Relaxed point defects in Ti3B4 (Immm)

Each is one defect in a periodic cell, named by the atoms that it adds and removes. Nearby atoms may have rearranged, and its site needn't be the most stable one. Unless it was free, the lattice is the bulk crystal's, which may come from another functional.

Ru in place of one Ti atom (B60RuTi44), relaxed in r2SCAN:
105
Lattice="0 9.7685 0 7.583 -4.8842 6.8604 7.583 4.8842 -6.8604" pbc="T T T"
Ti 7.579 4.886 -6.855
B 7.587 6.517 -5.041
B 7.588 9.77 -5.048
B 7.587 13.023 -5.041
Ti 6.044 4.886 -4.325
Ru 9.102 4.886 -4.329
Ti 6.077 8.133 -4.318
Ti 9.102 8.131 -4.325
Ti 6.077 11.407 -4.318
Ti 9.102 11.408 -4.325
Ti 4.556 3.256 -2.54
Ti 7.589 3.267 -2.543
Ti 10.615 3.267 -2.543
Ti 4.556 6.515 -2.54
Ti 7.589 6.504 -2.543
Ti 10.615 6.504 -2.543
Ti 4.557 9.77 -2.545
Ti 7.589 9.77 -2.539
Ti 10.615 9.77 -2.539
B 3.038 1.624 -1.805
B 6.071 1.632 -1.808
B 9.102 1.64 -1.809
B 12.132 1.632 -1.808
B 3.034 4.886 -1.803
B 6.069 4.886 -1.802
B 9.102 4.886 -1.819
B 12.135 4.886 -1.802
B 3.038 8.147 -1.805
B 6.071 8.139 -1.808
B 9.102 8.131 -1.809
B 12.132 8.139 -1.808
B 1.519 1.619 -0.876
B 4.552 1.624 -0.883
B 7.585 1.63 -0.884
B 10.619 1.63 -0.884
B 13.652 1.624 -0.883
B 1.519 4.886 -0.88
B 4.548 4.886 -0.879
B 7.582 4.886 -0.891
B 10.621 4.886 -0.891
B 13.656 4.886 -0.879
B 4.552 8.147 -0.883
B 7.585 8.141 -0.884
B 10.619 8.141 -0.884
B 13.652 8.147 -0.883
B 1.519 8.152 -0.876
Ti 3.042 0.001 0.005
Ti 9.102 0.001 -0.002
Ti 0.005 3.249 0.005
Ti 3.033 3.249 0.005
Ti 6.068 3.255 0.001
Ti 9.102 3.253 -0.006
Ti 12.136 3.255 0.001
Ti 0.005 6.522 0.005
Ti 3.033 6.522 0.005
Ti 6.068 6.516 0.001
Ti 9.102 6.519 -0.006
Ti 12.136 6.516 0.001
Ti 6.075 9.77 -0.005
Ti 12.129 9.77 -0.005
B 1.519 1.644 0.89
B 4.553 1.621 0.886
B 7.588 1.629 0.883
B 10.616 1.629 0.883
B 13.651 1.621 0.886
B 1.519 4.886 0.885
B 4.551 4.886 0.887
B 7.587 4.886 0.877
B 10.617 4.886 0.877
B 13.653 4.886 0.887
B 1.519 8.127 0.889
B 4.553 8.15 0.886
B 7.588 8.143 0.883
B 10.616 8.143 0.883
B 13.651 8.15 0.886
B 3.034 1.632 1.819
B 6.069 1.625 1.808
B 9.102 1.628 1.809
B 12.135 1.625 1.808
B 3.033 4.886 1.812
B 6.066 4.886 1.809
B 9.102 4.886 1.806
B 12.138 4.886 1.809
B 3.034 8.139 1.819
B 6.069 8.146 1.808
B 9.102 8.143 1.809
B 12.135 8.146 1.808
Ti 4.577 0.001 2.535
Ti 7.577 0.001 2.54
Ti 10.627 0.001 2.54
Ti 4.544 3.249 2.543
Ti 7.588 3.258 2.54
Ti 10.616 3.258 2.54
Ti 4.544 6.522 2.543
Ti 7.588 6.513 2.54
Ti 10.616 6.513 2.54
Ti 6.065 -1.628 4.321
Ti 9.102 -1.628 4.326
Ti 6.065 1.631 4.321
Ti 9.102 1.631 4.326
Ti 6.064 4.886 4.315
Ti 9.102 4.886 4.319
B 7.583 -3.26 5.055
B 7.587 0.001 5.057
B 7.583 3.263 5.055

Ru in place of one B atom (B59RuTi45), relaxed in r2SCAN:
105
Lattice="0 9.7685 0 7.583 -4.8842 6.8604 7.583 4.8842 -6.8604" pbc="T T T"
B 7.582 6.544 -5.096
B 7.588 9.768 -5.051
B 7.582 12.993 -5.096
Ti 9.1 4.884 -4.532
Ti 6.116 4.884 -4.304
Ti 6.065 8.145 -4.326
Ti 9.1 8.161 -4.327
Ti 6.065 11.392 -4.326
Ti 9.1 11.376 -4.327
Ti 7.484 3.169 -2.518
Ti 10.715 3.169 -2.518
Ti 4.553 3.259 -2.539
Ti 4.553 6.51 -2.539
Ti 7.484 6.6 -2.518
Ti 10.715 6.6 -2.518
Ti 4.542 9.768 -2.537
Ti 7.586 9.768 -2.531
Ti 10.613 9.768 -2.531
Ru 9.1 4.884 -2.222
B 3.032 1.633 -1.816
B 6.048 1.598 -1.78
B 9.1 1.61 -1.783
B 12.151 1.598 -1.78
B 3.028 4.884 -1.808
B 6.017 4.884 -1.774
B 12.183 4.884 -1.774
B 3.032 8.136 -1.816
B 6.048 8.171 -1.78
B 9.1 8.159 -1.783
B 12.151 8.171 -1.78
B 1.517 1.641 -0.905
B 4.54 1.626 -0.88
B 7.577 1.609 -0.857
B 10.622 1.609 -0.857
B 13.659 1.626 -0.88
B 1.517 4.884 -0.889
B 4.516 4.884 -0.873
B 13.683 4.884 -0.873
B 1.517 8.128 -0.905
B 4.54 8.142 -0.88
B 13.659 8.142 -0.88
B 7.577 8.159 -0.857
B 10.622 8.159 -0.857
B 7.469 4.884 -0.821
B 10.731 4.884 -0.821
Ti 6.053 0 0.015
Ti 9.1 0 0.02
Ti 12.146 0 0.015
Ti 6.045 3.249 0.018
Ti 12.155 3.249 0.018
Ti 3.03 3.263 -0.007
Ti 9.1 3.255 0.023
Ti 3.03 6.505 -0.007
Ti 6.045 6.519 0.018
Ti 9.1 6.514 0.023
Ti 12.155 6.519 0.018
Ti 3.031 9.768 -0.016
B 4.549 1.632 0.879
B 7.578 1.623 0.898
B 10.621 1.623 0.898
B 13.65 1.632 0.879
B 1.517 1.68 0.85
B 1.517 4.884 0.877
B 4.54 4.884 0.891
B 7.574 4.884 0.902
B 10.625 4.884 0.902
B 13.659 4.884 0.891
B 1.517 8.089 0.85
B 4.549 8.136 0.879
B 7.578 8.146 0.898
B 10.621 8.146 0.898
B 13.65 8.136 0.879
B 6.057 1.621 1.821
B 9.1 1.627 1.818
B 12.142 1.621 1.821
B 3.034 1.659 1.764
B 3.028 4.884 1.809
B 6.06 4.884 1.823
B 9.1 4.884 1.815
B 12.139 4.884 1.823
B 3.034 8.109 1.764
B 6.057 8.147 1.821
B 9.1 8.141 1.818
B 12.142 8.147 1.821
Ti 7.575 0 2.55
Ti 10.625 0 2.55
Ti 4.551 3.261 2.535
Ti 4.551 6.508 2.535
Ti 4.5 0 2.556
Ti 7.574 3.254 2.55
Ti 10.626 3.254 2.55
Ti 7.574 6.514 2.55
Ti 10.626 6.514 2.55
Ti 6.063 -1.625 4.321
Ti 9.1 -1.624 4.31
Ti 6.063 1.625 4.321
Ti 9.1 1.624 4.31
Ti 6.074 4.884 4.324
Ti 9.1 4.884 4.314
B 7.584 -3.252 5.045
B 7.584 3.252 5.045
B 7.588 0 5.053
Ti 7.585 4.884 6.844
Ti 7.586 -1.621 6.853
Ti 7.586 1.621 6.853
